Relaxed structures: amorphous Ge25Sb20Te55

A learned potential made each cell by melting and quenching, and DFT then relaxed it at 0 K.

A cell of the glass, with its volume free (Ge25Sb20Te55), relaxed in r2SCAN+rVV10:
100
Lattice="15.0147 0 0 0 15.0147 0 0 0 15.0147" pbc="T T T"
Te 1.447 1.546 0.029
Te 10.923 9.678 0.288
Te 5.939 3.134 0.439
Ge 2.591 9.234 0.36
Sb 8.373 1.192 0.731
Te 7.286 7.149 0.953
Te 13.843 5.068 1.11
Ge 13.23 10.633 1.07
Te 10.348 14.092 1.342
Te 6.136 14.347 1.656
Te 2.941 6.882 1.822
Sb 8.227 12.339 1.877
Te 12.916 1.18 2.267
Sb 11.644 3.946 2.521
Te 10.398 6.732 2.455
Te 13.95 8.535 2.512
Te 5.922 9.854 2.615
Te 2.182 10.769 2.729
Te 12.978 12.421 3.018
Te 1.696 14.522 3.054
Te 8.61 2.393 3.291
Te 1.475 3.623 3.588
Ge 0.019 1.489 3.676
Sb 7.927 6.258 3.979
Ge 0.39 12.249 3.995
Sb 3.653 8.65 4.22
Ge 7.709 8.943 4.315
Te 10.002 10.303 4.278
Ge 6.315 14.784 4.3
Sb 11.889 8.129 4.433
Sb 10.401 0.69 4.763
Te 5.607 2.204 4.973
Te 4.663 12.894 5.086
Te 8.516 13.601 5.081
Te 0.96 7.275 5.328
Te 5.028 5.816 5.496
Ge 2.553 14.421 5.608
Te 12.887 4.914 5.962
Te 14.601 1.147 6.216
Ge 1.507 2.994 6.181
Ge 3.559 1.537 6.471
Ge 0.952 12.62 6.452
Te 9.324 6.266 6.568
Te 6.67 9.557 6.634
Te 2.71 10.593 6.661
Ge 0.379 5.183 6.772
Te 12.014 13.558 6.826
Sb 9.297 2.513 6.874
Te 13.694 9.886 7.04
Sb 6.421 6.782 7.701
Sb 9.756 8.898 7.727
Ge 11.605 3.48 7.84
Ge 4.873 12.028 7.821
Ge 1.115 8.638 7.906
Ge 14.022 12.312 8.146
Te 7.002 14.409 8.426
Sb 12.308 7.628 8.652
Ge 9.331 0.641 8.813
Te 6.153 3.792 8.822
Te 2.908 13.592 9.022
Sb 4.21 1.19 9.087
Sb 3.168 5.066 9.073
Te 3.984 7.877 9.156
Te 12.956 1.79 9.322
Te 1.61 2.332 9.286
Te 0.304 5.927 9.272
Te 9.838 11.765 9.343
Ge 11.45 14.306 9.381
Te 10.915 5.085 9.813
Te 8.435 8.237 10.185
Ge 7.64 12.839 10.4
Te 1.36 10.464 10.528
Te 5.841 10.963 10.628
Te 8.925 1.764 11.216
Te 12.453 8.771 11.225
Ge 10.108 9.933 11.251
Ge 12.131 3.227 11.507
Sb 13.733 12.003 11.487
Sb 6.245 3.22 11.607
Sb 3.697 12.577 11.646
Sb 2.247 8.028 11.655
Te 0.008 14.508 11.725
Te 3.495 4.784 11.882
Ge 1.71 2.602 12.019
Te 14.597 4.319 12.273
Te 7.616 5.553 12.408
Te 5.157 14.896 12.602
Sb 7.951 14.306 12.67
Te 11.336 13.358 12.794
Te 4.556 8.776 13.24
Ge 10.034 11.199 13.415
Ge 14.664 11.011 14
Te 0.332 8.423 14.079
Te 7.519 11.52 14.098
Ge 14.889 14.39 14.466
Sb 13.921 2.702 14.625
Sb 4.819 6.297 14.739
Te 1.77 12.383 14.672
Te 10.307 3.609 14.927
Ge 7.87 4.765 14.887

A cell of the glass, with its volume free (Ge25Sb20Te55), relaxed in r2SCAN+rVV10:
100
Lattice="14.8699 0 0 0 14.8699 0 0 0 14.8699" pbc="T T T"
Ge 9.815 14.655 0.071
Te 1.817 8.208 0.392
Te 1.559 3.969 0.542
Te 3.938 11.578 0.544
Te 14.193 0.723 0.69
Te 4.143 0.861 0.741
Sb 5.624 5.648 0.834
Sb 1.745 13.359 0.804
Ge 7.103 1.648 1.248
Te 11.162 12.658 1.182
Ge 0.295 6.186 1.695
Te 10.004 1.683 1.774
Sb 7.274 8.747 1.847
Ge 12.059 6.255 1.923
Ge 5.642 13.256 1.92
Te 9.513 5.705 2.048
Ge 3.611 7.236 2.106
Ge 0.419 9.946 2.086
Ge 3.167 2.728 2.266
Te 12.767 8.715 2.616
Te 7.772 11.433 2.624
Ge 12.327 14.48 2.868
Te 5.269 4.02 3.153
Te 13.348 4.507 3.532
Te 4.699 9.104 3.604
Te 14.356 12.669 3.573
Te 2.044 6.142 3.988
Te 1.593 1.87 4.162
Te 3.893 12.856 4.275
Te 7.452 14.738 4.301
Te 9.894 3.025 4.869
Te 7.459 6.71 5.021
Sb 0.279 8.357 5.1
Ge 10.801 8.81 5.106
Te 10.672 13.373 5.079
Sb 4.781 0.577 5.152
Sb 6.507 12.155 5.345
Ge 13.601 6.108 5.62
Ge 4.801 7.352 5.752
Ge 13.028 12.328 5.752
Sb 2.675 3.743 6.129
Te 13.764 0.925 6.269
Te 12.878 9.848 6.538
Sb 10.539 0.995 6.789
Te 6.359 3.092 6.825
Sb 8.753 4.814 6.757
Te 11.312 6.687 6.823
Te 9.128 10.365 6.831
Te 5.166 9.539 7.484
Te 0.187 4.775 7.613
Te 1.669 8.309 7.566
Te 5.532 14.135 7.609
Ge 7.711 0.9 7.654
Te 1.69 12.631 7.896
Sb 7.594 8.34 8.04
Sb 13.87 13.522 8.029
Te 2.489 1.691 8.166
Ge 14.719 2.209 8.377
Te 4.076 5.758 8.76
Ge 14.428 7.796 9.145
Te 10.392 13.582 9.079
Te 11.202 3.114 9.173
Sb 10.735 10.797 9.332
Ge 5.621 3.682 9.517
Te 6.772 12.166 10.038
Te 7.803 5.225 10.126
Ge 13.145 1.304 10.245
Sb 2.163 4.339 10.242
Te 14.217 10.165 10.389
Te 7.412 1.093 10.455
Ge 2.045 12.706 10.508
Sb 13.291 5.18 10.637
Sb 8.346 9.789 10.637
Te 10.69 7.59 11.101
Sb 9.315 3.062 11.335
Ge 8.753 13.695 11.271
Te 0.829 6.705 11.389
Te 2.901 10.429 11.431
Te 3.919 14.314 11.502
Te 14.782 13.776 11.603
Te 14.203 2.932 12.166
Te 4.089 3.303 12.195
Te 11.243 11.534 12.339
Te 6.679 7.053 12.503
Sb 12.726 9.122 12.579
Sb 5.124 11.829 12.578
Te 11.077 0.543 12.71
Ge 8.732 10.923 13.215
Ge 9.266 6.789 13.295
Sb 1.728 0.291 13.421
Sb 3.393 5.475 13.816
Te 7.304 3.535 14.148
Ge 13.02 13.411 14.136
Ge 12.347 2.486 14.3
Te 5.712 9.062 14.293
Te 13.013 5.867 14.431
Te 7.296 14.269 14.403
Ge 9.874 4.504 14.516
Te 14.822 11.307 14.601
Te 9.713 8.938 14.789

A cell of the glass, with its volume free (Ge25Sb20Te55), relaxed in r2SCAN+rVV10:
100
Lattice="14.9327 0 0 0 14.9327 0 0 0 14.9327" pbc="T T T"
Sb 14.348 1.735 0.264
Ge 11.885 3.022 0.332
Te 13.32 13.941 0.312
Te 5.982 10.788 0.418
Sb 3.35 2.466 0.549
Te 8.641 5.638 0.466
Ge 13.216 6.337 0.515
Sb 7.306 3.116 1.064
Te 10.919 8.767 1.082
Sb 13.217 10.425 1.325
Sb 10.701 14.263 1.455
Te 5.163 0.509 1.558
Ge 2.047 9.581 1.811
Te 5.015 4.673 2.105
Te 2.231 12.182 2.129
Te 12.1 4.624 2.405
Sb 14.759 8.311 2.584
Te 4.123 8.345 2.734
Te 1.673 1.482 3.285
Te 8.494 11.388 3.338
Sb 14.062 14.047 3.356
Te 11.93 1.177 3.543
Te 12.142 11.918 3.514
Te 8.137 7.042 3.593
Sb 10.956 7.399 3.553
Sb 8.171 14.257 3.657
Te 8.086 2.805 3.801
Te 1.88 5.297 3.913
Ge 5.509 3.287 4.247
Sb 4.246 0.854 4.357
Sb 6.058 11.263 4.644
Te 0.441 9.165 5.213
Sb 3.354 9.181 5.421
Ge 0.248 12.103 5.391
Sb 10.5 14.265 5.41
Te 10.666 9.572 5.639
Te 13.142 5.947 5.72
Ge 0.71 1.969 5.776
Ge 3.24 6.479 5.781
Te 2.792 12.724 5.92
Ge 0.408 4.496 5.976
Ge 8.543 8.041 5.983
Sb 6.538 13.733 6.136
Te 5.554 5.136 6.172
Ge 10.858 4.405 6.29
Te 14.109 14.901 6.367
Te 6.426 9.377 6.841
Te 9.968 1.506 7.111
Te 2.92 1.73 7.105
Ge 12.114 7.944 7.616
Te 8.723 12.673 7.599
Te 9.345 6.245 7.775
Te 13.766 11.796 7.814
Te 1.788 5.768 7.89
Te 6.337 1.947 8.416
Ge 4.126 4.001 8.371
Ge 14.391 9.284 8.418
Te 2.182 9.54 8.464
Ge 2.374 12.251 8.45
Ge 11.744 3.983 8.673
Te 13.832 2.454 8.976
Sb 9.171 0.012 9.4
Te 10.466 9.656 9.389
Te 4.825 12.779 9.361
Ge 0.348 13.403 9.46
Ge 7.64 4.051 9.707
Te 12.872 6.207 9.728
Te 5.451 6.509 9.675
Sb 4.321 0.572 10.006
Ge 0.169 4.655 10.153
Te 11.548 13.817 10.389
Te 10.102 3.054 10.538
Sb 7.163 9.419 10.497
Ge 14.649 9.503 10.924
Te 7.83 12.173 11.249
Te 2.658 3.46 11.294
Sb 10.765 7.579 11.333
Te 4.521 10.07 11.441
Ge 3.893 7.532 11.458
Ge 1.404 0.957 11.57
Te 1.236 7.3 11.594
Ge 10.555 11.589 11.582
Te 0.558 11.877 11.688
Te 5.945 0.538 12.321
Te 6.988 3.197 12.312
Te 13.73 1.656 12.417
Ge 14.203 4.292 12.525
Te 12.806 8.92 12.792
Te 8.294 8.597 13.01
Ge 7.312 6.064 13.121
Ge 4.461 3.73 13.219
Te 11.77 5.023 13.432
Te 4.644 6.418 13.819
Te 2.03 0.255 14.087
Te 2.189 9.508 14.175
Sb 7.486 12.843 14.152
Sb 3.559 11.952 14.482
Te 10.083 12.016 14.505
Te 9.817 1.503 14.687
Te 0.586 4.702 14.771

A cell of the glass, with its volume free (Ge25Sb20Te55), relaxed in r2SCAN+rVV10:
100
Lattice="14.8812 0 0 0 14.8812 0 0 0 14.8812" pbc="T T T"
Te 8.364 3.985 0.355
Sb 14.875 11.551 0.415
Te 8.977 14.369 1.222
Te 13.941 1.58 1.292
Te 13.395 8.865 1.366
Te 2.738 1.138 1.701
Te 5.037 9.109 1.783
Te 8.889 7.92 1.924
Sb 10.594 3.64 2.017
Te 4.831 4.585 2.072
Sb 10.942 10.618 2.127
Sb 5.541 1.718 2.515
Sb 1.994 4.071 2.517
Te 1.722 7.102 2.605
Te 1.745 11.803 2.594
Sb 8.21 12.065 2.584
Te 12.683 12.845 2.894
Ge 6.496 7.482 3.389
Sb 5.44 13.352 3.368
Te 10.173 6.069 3.578
Te 8.395 2.289 3.832
Ge 5.091 10.654 3.851
Sb 13.983 8.787 4.109
Ge 14.537 11.433 4.129
Te 13.758 4.997 4.492
Ge 3.762 7.147 4.519
Te 14.737 0.967 4.741
Sb 12.395 2.533 4.853
Te 11.265 9.385 4.917
Sb 7.734 4.779 4.958
Te 3.136 13.887 4.986
Te 7.194 9.64 5.14
Te 7.54 13.478 5.197
Te 3.257 9.674 5.601
Te 4.76 3.138 5.847
Sb 11.058 13.584 5.977
Ge 13.636 14.242 6.475
Te 0.19 12.076 6.62
Ge 6.483 1.134 6.746
Sb 1.363 3.753 6.718
Te 2.242 6.414 6.684
Sb 12.614 6.383 6.853
Ge 4.601 14.302 7.091
Te 9.234 4.463 7.346
Ge 5.442 9.465 7.302
Sb 11.763 11.041 7.285
Te 14.451 8.453 7.724
Ge 9.401 7.284 7.819
Sb 11.895 2.498 7.864
Te 5.508 6.624 8.086
Te 9.074 10.671 8.114
Te 9.728 0.004 8.158
Te 5.623 12.117 8.329
Ge 4.929 3.942 8.366
Te 13.976 4.511 8.451
Te 14.012 0.74 8.623
Te 2.616 14.581 8.802
Te 6.33 1.925 9.426
Sb 2.555 3.273 9.381
Ge 7.654 6.969 9.634
Te 11.22 6.904 9.868
Ge 13.141 8.706 9.973
Te 3.161 8.93 10.013
Ge 3.521 12.275 10.135
Te 0.425 11.918 10.56
Ge 9.739 10.183 10.696
Te 12.492 11.192 10.67
Ge 10.576 14.428 10.691
Ge 4.016 1.006 10.786
Te 1.597 5.327 11.025
Sb 10.262 3.561 11.058
Ge 4.048 6.543 11.053
Te 7.249 9.139 11.135
Te 7.344 5.013 11.344
Ge 13.09 14.629 11.282
Te 13.006 2.525 11.737
Ge 1.377 9.753 11.7
Te 5.461 13.537 11.698
Te 9.074 12.542 11.888
Te 9.096 1.25 12.096
Te 14.398 7.998 12.205
Te 1.333 0.609 12.601
Te 4.766 3.024 13.009
Sb 9.852 5.439 13.269
Te 10.718 8.834 13.369
Te 4.252 7.379 13.681
Ge 8.132 8.126 13.689
Te 12.313 13.932 13.864
Te 2.372 10.391 14.048
Ge 2.589 2.234 14.187
Ge 10.158 11.308 14.247
Sb 11.888 1.977 14.32
Ge 5.75 5.193 14.347
Te 4.75 13.736 14.394
Te 1.201 4.454 14.68
Ge 1.739 7.349 14.701
Te 7.591 10.682 14.704
Ge 14.824 14.384 14.721
Sb 6.713 0.881 14.825
Te 12.27 5.04 14.872

A cell of the glass, with its volume free (Ge25Sb20Te55), relaxed in r2SCAN+rVV10:
100
Lattice="14.9749 0 0 0 14.9749 0 0 0 14.9749" pbc="T T T"
Te 9.538 13.885 0.016
Ge 13.258 8.435 0.147
Te 7.007 8.743 0.193
Sb 1.735 0.177 0.687
Te 13.995 13.346 0.654
Ge 4.317 8.915 0.815
Ge 4.193 6.391 1.019
Te 3.878 2.108 1.229
Te 0.91 8.986 1.157
Te 6.07 0.425 1.434
Ge 8.234 6.478 1.422
Te 1.881 5.293 1.549
Ge 12.04 4.875 1.596
Te 2.987 12.555 1.563
Te 11.741 10.33 1.729
Te 7.458 12.092 2.577
Ge 13.817 11.693 2.671
Te 5.701 5.35 2.944
Te 9.641 1.297 3.043
Te 13.645 6.727 3.069
Te 13.415 2.529 3.315
Sb 5.08 13.599 3.39
Te 10.07 5.018 3.545
Te 4.4 9.331 3.456
Sb 1.15 10.633 3.662
Te 8.707 8.614 3.791
Sb 7.221 2.077 4.287
Ge 14.403 4.624 4.547
Sb 0.435 14.856 4.458
Te 3.349 1.105 4.61
Ge 4.917 7.078 4.741
Te 12.872 13.098 4.667
Sb 9.443 13.585 4.655
Sb 2.124 4.222 4.785
Ge 11.092 2.797 4.944
Ge 11.664 6.74 4.905
Sb 6.891 10.513 4.932
Sb 10.733 9.344 5.628
Te 14.58 9.407 5.773
Te 1.77 12.782 5.843
Te 7.035 14.635 5.803
Te 2.701 6.641 6.091
Te 8.451 3.477 6.549
Te 6.902 7.287 6.493
Te 10.978 0.073 6.718
Sb 14.156 1.488 6.659
Te 12.888 5.117 6.661
Te 8.896 11.561 6.838
Ge 14.313 11.866 6.835
Ge 3.176 0.895 7.246
Te 4.371 10.53 7.2
Te 1.46 3.035 7.471
Sb 5.7 5.309 8.076
Te 10.333 7.948 8.066
Sb 8.851 1.179 8.214
Te 5.303 1.801 8.483
Sb 5.544 12.543 8.63
Ge 10.48 4.943 8.88
Ge 3.177 13.876 8.971
Te 14.624 0.239 9.178
Ge 8.281 9.355 9.151
Te 0.17 8.134 9.396
Te 12.405 11.319 9.441
Ge 7.979 5.287 9.567
Sb 12.029 14.157 9.616
Sb 2.676 9.689 9.79
Te 1.293 12.165 9.787
Te 10.777 2.378 9.978
Te 4.165 6.335 10.269
Ge 9.989 10.859 10.41
Ge 4.155 0.653 10.558
Te 8.826 13.25 10.72
Te 11.724 5.988 10.994
Te 7.219 3.355 11.201
Te 5.179 11.21 11.177
Te 8.325 7.376 11.259
Te 2.828 2.553 11.788
Ge 4.795 4.271 11.815
Ge 0.181 8.114 11.96
Te 6.016 0.174 12.423
Ge 13.266 2.532 12.409
Te 12.63 14.697 12.473
Sb 9.949 0.741 12.633
Sb 5.852 7.85 12.62
Te 2.515 9.055 12.74
Te 13.555 10.114 12.845
Ge 9.904 5.076 12.899
Te 9.874 10.127 13.036
Te 1.949 14.16 12.963
Sb 7.952 12.243 13.235
Te 14.36 6.022 13.3
Sb 4.533 12.972 13.435
Ge 1.642 4.61 13.896
Ge 5.365 5.5 13.918
Te 11.168 2.864 14.176
Sb 0.905 11.25 14.355
Ge 11.675 12.018 14.451
Te 14.957 2.599 14.597
Te 7.417 4.269 14.933
Te 10.684 6.767 14.952

A cell of the glass, with its volume free (Ge25Sb20Te55), relaxed in r2SCAN+rVV10:
100
Lattice="14.848 0 0 0 14.848 0 0 0 14.848" pbc="T T T"
Te 5.093 0.848 0.237
Te 3.225 12.02 0.569
Sb 8.23 14.804 0.719
Te 9.004 2.732 0.812
Te 6.915 11.625 1.01
Te 2.141 3.634 1.125
Sb 9.663 10.594 1.068
Sb 13.253 4.153 1.438
Ge 4.721 3.103 1.51
Ge 1.191 13.249 1.538
Te 0.912 7.917 1.658
Ge 2.737 6.092 1.77
Te 10.672 13.449 1.895
Sb 7.662 6.8 2.082
Te 11.188 5.932 2.196
Ge 4.533 13.795 2.244
Te 14.238 11.522 2.277
Te 5.401 8.555 2.421
Te 12.393 1.793 2.902
Te 2.115 0.154 3.262
Ge 9.901 3.479 3.53
Te 9.304 8.575 3.748
Te 7.251 14.767 3.65
Ge 2.162 10.285 3.757
Sb 5.367 2.726 4.166
Sb 4.125 6.356 4.162
Ge 7.01 10.006 4.156
Te 7.303 4.834 4.413
Te 14.613 5.145 4.4
Sb 9.124 12.71 4.569
Ge 12.162 6.377 4.807
Te 4.271 11.795 4.892
Ge 8.886 1.601 5.064
Ge 13.387 2.937 5.057
Te 2.958 3.791 5.064
Te 2.218 8.036 5.447
Te 0.362 11.373 5.636
Te 11.185 10.584 5.923
Sb 2.151 13.514 5.877
Te 10.651 14.635 6.024
Te 11.309 4.09 6.188
Te 14.325 0.838 6.337
Te 6.212 8.419 6.268
Ge 3.857 9.735 7.004
Te 7.316 12.451 7.037
Te 7.17 1.901 7.07
Te 9.222 6.456 7.303
Te 3.436 1.473 7.648
Ge 9.199 10.615 7.738
Te 13.444 7.497 7.782
Sb 12.66 12.194 7.768
Te 5.052 5.55 8.238
Te 0.849 4.264 8.49
Ge 7.844 8.549 8.488
Sb 8.589 14.611 8.474
Ge 0.751 1.515 8.59
Sb 14.3 9.995 8.809
Ge 11.19 6.818 9
Te 2.366 12.571 9.094
Sb 7.598 4.588 9.296
Te 2.435 8.447 9.471
Te 10.43 12.118 9.541
Sb 3.585 3.594 9.689
Ge 3.839 14.685 9.675
Te 5.576 9.997 9.799
Te 10.805 2.429 10.093
Ge 6.281 14.718 10.211
Ge 13.48 1.461 10.257
Ge 11.853 4.858 10.386
Ge 14.329 5.022 10.678
Ge 4.774 7.245 10.78
Te 10.38 8.449 10.841
Ge 3.189 10.636 10.945
Te 6.231 2.411 11.194
Te 13.472 13.75 11.155
Te 13.046 9.52 11.317
Te 7.511 6.301 11.482
Sb 7.432 11.244 11.581
Te 2.718 1.08 11.718
Sb 0.556 7.366 11.869
Te 14.465 2.926 12.349
Te 2.844 5.393 12.344
Te 5.618 13.232 12.334
Sb 1.301 13.544 12.368
Sb 8.978 2.666 12.474
Te 9.31 14.759 12.61
Te 11.266 5.575 12.864
Te 0.83 10.461 13.055
Te 10.221 11.421 13.187
Te 4.374 8.801 13.403
Ge 6.73 9.906 13.809
Sb 11.888 3.002 13.923
Sb 12.104 13.441 13.96
Te 8.587 8.202 14.34
Ge 4.066 6.384 14.504
Sb 14.09 6.763 14.526
Te 0.195 0.085 14.635
Ge 13.654 11.189 14.577
Te 12.243 8.94 14.677
Te 6.147 4.831 14.826
